Relaxed point defects in CdAsP (I212121)

Each is one defect in a periodic cell, named by the atoms that it adds and removes. Nearby atoms may have rearranged, and its site needn't be the most stable one. Unless it was free, the lattice is the bulk crystal's, which may come from another functional.

One interstitial Zn atom (As16Cd16P16Zn, charge +2), loosely relaxed in r2SCAN:
49
Lattice="0 -7.6225 -8.1731 0 7.6225 -8.1731 9.1921 -7.6225 0" pbc="T T T"
P 2.266 -1.95 -14.934
Cd 0.64 -0.023 -14.273
Cd 3.936 -3.641 -14.039
P 6.846 -5.82 -13.651
As 8.008 -7.32 -12.255
As 1.22 -4.353 -12.262
As 5.761 -4.337 -12.214
As 3.446 0.37 -12.192
P 4.605 -5.824 -10.852
P 9.108 -5.82 -10.846
Cd 6.322 -0.132 -10.261
Cd 7.614 -11.498 -10.231
Cd 6.266 -7.708 -10.154
Cd 2.939 -3.905 -10.167
Cd 1.61 -0.079 -10.235
Cd 7.497 -3.895 -10.108
P 4.543 -9.63 -9.568
P 0.026 -1.998 -9.489
P 4.629 -1.984 -9.542
P 9.139 -1.967 -9.483
As 5.781 -11.055 -8.215
As 3.46 -8.141 -8.154
As 3.419 -0.521 -8.209
As 8.016 -8.168 -8.123
As 1.216 -3.433 -8.102
As 5.715 -3.414 -8.079
As 8.004 -0.459 -8.092
As 1.107 4.18 -8.105
Cd 5.022 1.61 -7.639
P 6.859 -9.645 -6.718
P 2.341 -1.939 -6.698
P 6.841 -1.925 -6.684
Cd 8.584 -11.512 -6.104
Cd 5.207 -7.666 -6.095
Cd 0.615 -0.043 -6.127
Cd 3.977 -3.863 -6.022
Cd 8.555 -3.851 -6.045
Zn 5.351 -0.402 -5.621
P 2.38 1.796 -5.501
P 2.305 -5.781 -5.41
P 6.882 -5.783 -5.423
As 8.066 -7.257 -4.074
As 3.507 0.312 -4.09
As 1.092 -4.342 -4.038
As 5.76 -4.322 -3.999
P 0.062 1.804 -2.692
P 4.589 -5.794 -2.601
Cd 2.833 -3.887 -2.007
Cd 1.678 -0.107 -2.006

One interstitial Zn atom (As16Cd16P16Zn), loosely relaxed in r2SCAN:
49
Lattice="0 -7.6225 -8.1731 0 7.6225 -8.1731 9.1921 -7.6225 0" pbc="T T T"
P 2.248 -1.916 -14.954
Cd 3.94 -3.79 -14.286
Cd 0.607 0.005 -14.322
P 6.908 -5.727 -13.644
As 8.105 -7.156 -12.258
As 5.727 -4.256 -12.276
As 1.083 -4.209 -12.255
As 3.414 0.405 -12.288
P 4.554 -5.738 -10.908
P 0.048 1.959 -10.891
Cd 7.515 -3.804 -10.264
Cd 6.262 -0.052 -10.254
Cd 7.49 -11.446 -10.213
Cd 6.241 -7.608 -10.231
Cd 2.887 -3.829 -10.226
Cd 1.656 -0.001 -10.239
P 9.176 -9.535 -9.59
P 4.577 -1.943 -9.587
P 0.008 5.701 -9.598
P 4.556 -9.558 -9.512
As 5.721 -11.04 -8.16
As 3.399 -8.062 -8.159
As 8.018 -8.066 -8.199
As 1.133 -3.373 -8.19
As 5.737 -3.425 -8.219
As 3.445 -0.447 -8.203
As 8.059 -0.437 -8.229
As 1.132 4.234 -8.19
P 6.894 -1.933 -6.868
P 6.88 -9.551 -6.801
P 2.285 -1.906 -6.799
Cd 3.966 -3.81 -6.162
Cd 0.609 0.01 -6.164
Cd 5.208 0.052 -6.183
Cd 8.57 -11.426 -6.139
Cd 5.192 -7.658 -6.146
Cd 8.555 -3.802 -6.144
P 6.91 -5.786 -5.534
P 2.299 -5.722 -5.507
P 2.222 1.954 -5.493
As 8.04 -7.228 -4.11
As 5.726 -4.372 -4.106
As 1.194 -4.203 -4.127
Zn 5.815 -1.738 -4.143
As 3.368 0.458 -4.133
P 4.542 -5.794 -2.672
P 9.156 -5.734 -2.717
Cd 2.908 -3.808 -2.057
Cd 1.66 -0.013 -2.077

One interstitial Zn atom (As16Cd16P16Zn, charge +1, atomic moments summing to 0.6 μB), relaxed in r2SCAN:
49
Lattice="0 -7.6225 -8.1731 0 7.6225 -8.1731 9.1921 -7.6225 0" pbc="T T T"
P 2.294 -1.919 -14.98
Cd 3.961 -3.805 -14.314
Cd 0.635 -0.01 -14.333
P 6.885 -5.719 -13.667
As 8.045 -7.198 -12.304
As 1.144 -4.251 -12.268
As 5.729 -4.253 -12.277
As 3.435 0.419 -12.28
P 4.572 -5.73 -10.894
P 9.171 -5.725 -10.885
Cd 1.651 -0.013 -10.262
Cd 7.53 -11.472 -10.197
Cd 2.906 -3.82 -10.219
Cd 7.492 -3.81 -10.235
Cd 6.26 -0.022 -10.234
Cd 6.275 -7.53 -10.147
P 4.576 -9.556 -9.606
P 9.184 -9.543 -9.591
P 4.593 -1.933 -9.566
P 9.151 -1.915 -9.567
As 5.731 -11.017 -8.21
As 3.429 -8.066 -8.208
As 8.039 -8.075 -8.192
As 1.133 -3.39 -8.193
As 5.721 -3.404 -8.166
As 3.418 -0.453 -8.209
As 8.028 -0.432 -8.168
As 1.131 4.249 -8.193
P 6.867 -9.547 -6.816
P 2.273 -1.916 -6.8
P 6.875 -1.936 -6.772
Cd 5.165 0.139 -6.27
Cd 8.554 -11.426 -6.159
Cd 5.198 -7.641 -6.157
Cd 3.92 -3.842 -6.178
Cd 8.599 -3.817 -6.136
Cd 0.613 -0.004 -6.14
P 2.277 -5.733 -5.482
P 6.908 -5.749 -5.529
P 2.286 1.893 -5.492
Zn 5.848 -1.723 -4.172
As 8.025 -7.207 -4.109
As 5.73 -4.321 -4.108
As 1.122 -4.247 -4.112
As 3.423 0.41 -4.09
P 4.547 -5.749 -2.681
P 9.177 -5.739 -2.726
Cd 2.866 -3.804 -2.08
Cd 1.637 -0.014 -2.053
